Relaxed surfaces of MgHfSb2O8 (Cmmm)

Miller indices refer to the conventional cell with roughly a = 6.8 Å, b = 6.6 Å, c = 6.2 Å. A slab's termination, or an adsorbate's site, needn't be the most stable one. Unless it was free, the lattice is the bulk crystal's, which may come from another functional.

A (100) slab (3 Hf, 3 Mg, 24 O and 6 Sb atoms), relaxed in r2SCAN:
36
Lattice="6.2393 0 0 0 6.5821 0 0 0 24.4294" pbc="T T F"
O 0 0 7.442
O 3.12 0 7.5
Sb 1.534 0 8.674
Sb 4.706 0 8.674
O 1.578 1.991 8.704
O 4.661 1.991 8.704
O 1.578 4.591 8.704
O 4.661 4.591 8.704
Mg 0 3.291 8.889
Hf 3.12 3.291 8.933
O 0 0 10.038
O 3.12 0 10.089
O 0 3.291 10.917
O 3.12 3.291 10.945
Mg 0 0 12.215
Hf 3.12 0 12.215
O 1.58 1.364 12.215
O 4.66 1.364 12.215
Sb 1.504 3.291 12.215
Sb 4.736 3.291 12.215
O 1.58 5.218 12.215
O 4.66 5.218 12.215
O 0 3.291 13.512
O 3.12 3.291 13.484
O 3.12 0 14.341
O 0 0 14.391
Mg 0 3.291 15.54
Hf 3.12 3.291 15.496
O 1.578 1.991 15.726
O 4.661 1.991 15.726
O 1.578 4.591 15.726
O 4.661 4.591 15.726
Sb 1.534 0 15.756
Sb 4.706 0 15.756
O 3.12 0 16.929
O 0 0 16.987
